Relaxed structures from a DFT study of these cases:
- butylphosphonic acid adsorbed on wurtzite CoO(0001) with 5.7 bridging OH per nm² (a model of cobalt's native oxide)
- the reaction OH* + BuPO3H2 → O2P(OH)Bu* + H2O (BuPO3H2 = butylphosphonic acid) on wurtzite CoO(0001) with 5.7 bridging OH per nm² (a model of cobalt's native oxide)
- the reaction BuPO3H2 → O2P(OH)Bu* + H* (by O-H scission; BuPO3H2 = butylphosphonic acid) on wurtzite CoO(0001) with 5.7 bridging OH per nm² (a model of cobalt's native oxide)

They can include metastable forms and reference structures, such as a clean host or a free molecule. Learned potentials proposed many of the starting structures, and made any amorphous part.

A slab (C4Co48H27O59P), relaxed in r2SCAN+rVV10 with the first 40 atoms held:
139
Lattice="12.7368 0 0 -6.3684 11.0304 0 0 0 32.5" pbc="T T F"
H 1.754 0.906 6.001
H 8.122 0.905 6.001
H 0.161 3.662 6
H 6.529 3.664 6.001
H -1.429 6.42 6.001
H 4.937 6.42 6.001
H -3.023 9.176 6.001
H 3.343 9.178 6.001
O 1.616 0.842 6.953
O 7.983 0.842 6.953
O 4.662 0.851 7.036
O 11.029 0.853 7.035
O 0.023 3.598 6.952
O 3.07 3.609 7.035
O 6.391 3.6 6.953
O 9.437 3.61 7.036
O -1.568 6.356 6.953
O 1.477 6.366 7.036
O 4.799 6.357 6.953
O 7.845 6.368 7.035
O -3.161 9.113 6.953
O -0.115 9.124 7.035
O 3.206 9.114 6.953
O 6.253 9.126 7.036
Co -0.131 1.685 7.573
Co 6.238 1.686 7.574
Co -1.722 4.443 7.574
Co 4.645 4.444 7.574
Co -3.314 7.199 7.574
Co 3.053 7.201 7.574
Co -4.906 9.958 7.574
Co 1.46 9.959 7.574
Co 3.228 1.888 7.74
Co 9.595 1.89 7.74
Co 1.635 4.645 7.739
Co 8.002 4.647 7.74
Co 0.044 7.403 7.741
Co 6.411 7.405 7.74
Co -1.55 10.16 7.74
Co 4.818 10.162 7.739
O 6.333 1.759 9.515
O 4.789 4.526 9.5
O -1.627 4.607 9.536
O 3.167 7.3 9.51
O -3.268 7.418 9.523
O 1.55 10.036 9.515
O -4.862 10.183 9.52
O -0.049 1.856 9.551
O 3.227 1.786 9.71
O 9.525 1.909 9.691
O 1.609 4.561 9.702
O 7.981 4.647 9.704
O 0.021 7.317 9.694
O 6.363 7.363 9.677
O -1.581 10.053 9.71
O 4.714 10.172 9.667
Co 7.944 0.852 10.127
Co 6.383 3.606 10.128
Co 4.754 6.366 10.131
Co -1.679 6.467 10.135
Co -0.056 3.687 10.24
Co 3.15 9.136 10.172
Co -3.295 9.249 10.196
Co 1.539 0.962 10.254
Co 3.231 3.65 10.316
Co 1.627 6.417 10.349
Co 6.31 9.237 10.259
Co 4.812 0.859 10.394
Co 11.105 0.975 10.364
Co 9.563 3.741 10.414
Co 7.954 6.492 10.39
Co 0.021 9.152 10.389
O 8.025 0.656 12.027
O 6.475 3.405 12.031
O 4.811 6.166 12.03
O -1.782 6.545 12.052
O 3.237 8.963 12.068
O -3.431 9.412 12.134
O 1.591 1.056 12.223
O -0.032 3.747 12.203
O 6.197 9.177 12.191
O 11.031 0.984 12.323
O 3.309 3.646 12.283
O 1.675 6.422 12.334
O 4.895 0.763 12.396
O 9.554 3.795 12.415
O 7.913 6.539 12.384
O 0.068 9.097 12.382
Co 6.573 1.66 12.849
Co -0.076 1.911 12.818
Co 5.004 4.434 12.824
Co 1.661 4.551 12.821
Co 6.178 7.349 12.847
Co -3.24 7.575 12.834
Co -5.031 10.239 12.792
Co 3.294 1.788 12.882
Co 9.377 1.862 12.867
Co 7.821 4.625 12.871
Co -1.56 4.792 12.882
Co -0.063 7.209 12.859
Co 3.372 7.223 12.853
Co -1.662 9.921 12.918
Co 1.755 9.952 12.864
Co 4.629 10.095 13.007
O 6.371 4.712 14.243
O -0.613 5.908 14.241
O -2.236 8.558 14.213
O 7.95 1.966 14.261
O 4.765 7.463 14.255
O 3.089 10.272 14.294
O 6.493 10.574 14.372
H 9.269 0.018 14.834
O -0.104 2.009 14.831
O 3.332 1.981 14.849
H 7.825 2.727 14.84
O 1.653 4.014 14.796
H 6.234 5.461 14.835
H -1.664 8.068 14.813
H 0.912 3.372 14.944
H 0.024 5.551 14.868
H 4.679 8.187 14.885
H 2.446 3.431 14.957
H 4.209 1.929 15.241
P 0.246 0.642 15.446
H 2.412 1.192 15.576
O 1.653 0.656 16.094
H 10.837 0.31 16.321
H 5.801 9.148 16.494
C 11.837 0.231 16.756
C 5.687 9.857 17.322
H 11.914 0.995 17.535
H 3.605 9.462 17.652
H 4.81 7.276 17.902
H 6.632 9.828 17.873
C 4.542 9.403 18.218
C 4.741 7.984 18.732
H 4.439 10.098 19.058
H 5.663 7.904 19.312
H 3.915 7.669 19.37

A slab (C4Co48H25O58P), relaxed in r2SCAN+rVV10 with the first 40 atoms held:
136
Lattice="12.7368 0 0 -6.3684 11.0304 0 0 0 32.5" pbc="T T F"
H 1.754 0.906 6.001
H 8.122 0.905 6.001
H 0.161 3.662 6
H 6.529 3.664 6.001
H -1.429 6.42 6.001
H 4.937 6.42 6.001
H -3.023 9.176 6.001
H 3.343 9.178 6.001
O 1.616 0.842 6.953
O 7.983 0.842 6.953
O 4.662 0.851 7.036
O 11.029 0.853 7.035
O 0.023 3.598 6.952
O 3.07 3.609 7.035
O 6.391 3.6 6.953
O 9.437 3.61 7.036
O -1.568 6.356 6.953
O 1.477 6.366 7.036
O 4.799 6.357 6.953
O 7.845 6.368 7.035
O -3.161 9.113 6.953
O -0.115 9.124 7.035
O 3.206 9.114 6.953
O 6.253 9.126 7.036
Co -0.131 1.685 7.573
Co 6.238 1.686 7.574
Co -1.722 4.443 7.574
Co 4.645 4.444 7.574
Co -3.314 7.199 7.574
Co 3.053 7.201 7.574
Co -4.906 9.958 7.574
Co 1.46 9.959 7.574
Co 3.228 1.888 7.74
Co 9.595 1.89 7.74
Co 1.635 4.645 7.739
Co 8.002 4.647 7.74
Co 0.044 7.403 7.741
Co 6.411 7.405 7.74
Co -1.55 10.16 7.74
Co 4.818 10.162 7.739
O 6.332 1.782 9.51
O -0.078 1.879 9.528
O 4.759 4.523 9.518
O -1.644 4.63 9.533
O 3.192 7.323 9.504
O -3.261 7.43 9.522
O 1.57 10.046 9.513
O -4.864 10.186 9.513
O 3.216 1.787 9.711
O 9.508 1.925 9.686
O 1.649 4.557 9.714
O 7.971 4.664 9.703
O 0.024 7.309 9.691
O 6.359 7.392 9.689
O -1.575 10.059 9.706
O 4.758 10.17 9.677
Co 7.934 0.866 10.132
Co 6.375 3.624 10.133
Co 4.766 6.373 10.144
Co 1.506 0.969 10.216
Co -0.065 3.707 10.182
Co -1.685 6.484 10.154
Co 3.178 9.161 10.175
Co -3.299 9.267 10.209
Co 11.088 0.981 10.348
Co 1.651 6.439 10.316
Co 6.344 9.257 10.347
Co 4.814 0.872 10.379
Co 3.244 3.619 10.373
Co 9.551 3.753 10.413
Co 7.957 6.513 10.385
Co 0.032 9.154 10.359
O 7.986 0.664 12.029
O 6.48 3.432 12.036
O 4.819 6.157 12.048
O 1.442 1.105 12.148
O -0.014 3.818 12.144
O -1.769 6.566 12.076
O 3.286 8.984 12.07
O -3.433 9.437 12.127
O 10.975 1.007 12.291
O 1.717 6.425 12.311
O 0.099 9.064 12.349
O 6.296 9.251 12.29
O 4.896 0.786 12.369
O 3.317 3.527 12.418
O 9.551 3.81 12.412
O 7.929 6.566 12.381
Co 1.712 4.537 12.556
Co -0.163 1.983 12.799
Co 6.201 7.39 12.838
Co -3.23 7.619 12.835
Co -1.622 9.92 12.823
Co 1.764 9.956 12.839
Co 3.172 1.613 12.892
Co 6.55 1.687 12.862
Co 9.343 1.874 12.87
Co 5.014 4.43 12.865
Co 7.831 4.656 12.871
Co -1.565 4.795 12.883
Co -0.029 7.189 12.852
Co 3.4 7.251 12.86
Co -4.981 10.334 13.046
Co 4.643 10.135 13.058
O -0.562 5.864 14.225
O -2.212 8.634 14.22
O 7.93 1.98 14.271
O 6.399 4.734 14.257
O 4.797 7.478 14.254
O 3.034 10.265 14.298
O 2.739 0.336 14.36
O 6.176 10.798 14.453
O -0.386 2.276 14.738
H -2.951 10.77 14.706
H 7.797 2.747 14.84
H 6.263 5.49 14.84
H -1.618 8.147 14.803
H 2.821 11.029 14.847
H -0.004 5.452 14.891
H 4.738 8.189 14.901
P -0.194 0.941 15.457
H 1.898 0.71 15.596
H 10.323 1.08 16.233
O 1.147 0.907 16.262
H 4.626 9.668 16.362
C 11.258 0.737 16.689
C 4.752 10.341 17.215
H 11.484 1.44 17.497
H 2.654 10.501 17.629
H 3.245 8.066 17.739
H 5.675 10.044 17.722
C 3.56 10.169 18.148
C 3.391 8.725 18.599
H 3.677 10.824 19.017
H 4.275 8.375 19.137
H 2.53 8.607 19.259

A slab (C4Co48H27O59P), relaxed in r2SCAN+rVV10 with the first 40 atoms held:
139
Lattice="12.7368 0 0 -6.3684 11.0304 0 0 0 32.5" pbc="T T F"
H 1.754 0.906 6.001
H 8.122 0.905 6.001
H 0.161 3.662 6
H 6.529 3.664 6.001
H -1.429 6.42 6.001
H 4.937 6.42 6.001
H -3.023 9.176 6.001
H 3.343 9.178 6.001
O 1.616 0.842 6.953
O 7.983 0.842 6.953
O 4.662 0.851 7.036
O 11.029 0.853 7.035
O 0.023 3.598 6.952
O 3.07 3.609 7.035
O 6.391 3.6 6.953
O 9.437 3.61 7.036
O -1.568 6.356 6.953
O 1.477 6.366 7.036
O 4.799 6.357 6.953
O 7.845 6.368 7.035
O -3.161 9.113 6.953
O -0.115 9.124 7.035
O 3.206 9.114 6.953
O 6.253 9.126 7.036
Co -0.131 1.685 7.573
Co 6.238 1.686 7.574
Co -1.722 4.443 7.574
Co 4.645 4.444 7.574
Co -3.314 7.199 7.574
Co 3.053 7.201 7.574
Co -4.906 9.958 7.574
Co 1.46 9.959 7.574
Co 3.228 1.888 7.74
Co 9.595 1.89 7.74
Co 1.635 4.645 7.739
Co 8.002 4.647 7.74
Co 0.044 7.403 7.741
Co 6.411 7.405 7.74
Co -1.55 10.16 7.74
Co 4.818 10.162 7.739
O 6.353 1.782 9.511
O -0.069 1.896 9.517
O 4.766 4.533 9.516
O -1.671 4.654 9.516
O 3.155 7.304 9.511
O -3.273 7.397 9.514
O 1.573 10.069 9.516
O -4.866 10.184 9.513
O 3.247 1.786 9.699
O 9.547 1.917 9.706
O 1.646 4.553 9.699
O 7.942 4.672 9.706
O 0.059 7.301 9.702
O 6.37 7.439 9.699
O -1.531 10.053 9.695
O 4.76 10.194 9.699
Co 4.767 6.394 10.096
Co -1.666 6.499 10.144
Co 3.169 9.149 10.138
Co -3.265 9.252 10.106
Co 7.95 0.882 10.16
Co 1.526 0.992 10.165
Co 6.364 3.612 10.162
Co -0.072 3.742 10.151
Co 4.839 0.867 10.378
Co 11.138 1.011 10.391
Co 3.232 3.625 10.376
Co 9.534 3.768 10.39
Co 1.646 6.387 10.395
Co 7.94 6.516 10.408
Co 0.062 9.141 10.378
Co 6.345 9.286 10.383
O 4.859 6.239 12
O 3.256 8.957 12.041
O -3.362 9.344 12.018
O 8.018 0.713 12.063
O 1.489 1.109 12.092
O 6.444 3.409 12.073
O -0.161 3.83 12.067
O -1.757 6.616 12.06
O 4.928 0.732 12.352
O 11.124 1.076 12.389
O 3.283 3.533 12.362
O 9.486 3.849 12.389
O 1.722 6.298 12.391
O 7.883 6.568 12.413
O 0.15 9.036 12.376
O 6.296 9.356 12.383
Co 4.94 4.472 12.714
Co -1.63 4.832 12.848
Co -3.243 7.58 12.843
Co -1.586 9.871 12.781
Co 1.791 9.986 12.849
Co -4.829 10.341 12.809
Co 3.246 1.616 12.906
Co 9.411 1.926 12.852
Co -0.001 2.069 12.885
Co 1.585 4.403 12.888
Co 7.754 4.647 12.879
Co -0.005 7.145 12.884
Co 3.379 7.212 12.853
Co 6.184 7.447 12.874
Co 4.585 10.195 12.879
Co 6.557 1.659 13.005
O -0.654 5.859 14.236
O -2.292 8.678 14.224
O 2.635 0.165 14.276
O 8.093 1.979 14.31
O 0.967 3.136 14.266
O 6.264 4.73 14.278
O 4.76 7.498 14.255
O 3.16 10.286 14.26
H -3.178 10.454 14.578
O 5.167 2.493 14.666
H 5.625 3.421 14.704
H 9.393 0.032 14.817
H -0.088 5.381 14.852
H 6.1 5.455 14.892
H -1.718 8.238 14.862
H 4.63 8.224 14.875
H 8.05 2.682 14.967
H 1.52 2.791 14.976
H -1.011 10.769 15.237
H 0.465 8.881 15.335
H 3.021 1.061 15.567
H 6.813 0.558 15.786
C 5.782 0.313 16.071
P 4.954 1.908 16.168
O 3.399 1.662 16.277
C 0.447 8.439 16.338
H 1.289 7.745 16.397
H -0.468 7.846 16.44
O 5.48 2.819 17.186
H 1.489 10.031 17.337
C 0.531 9.507 17.421
C -0.596 10.54 17.374
H -1.566 10.049 17.499
H 5.887 0.198 18.215
H 0.528 9.025 18.403
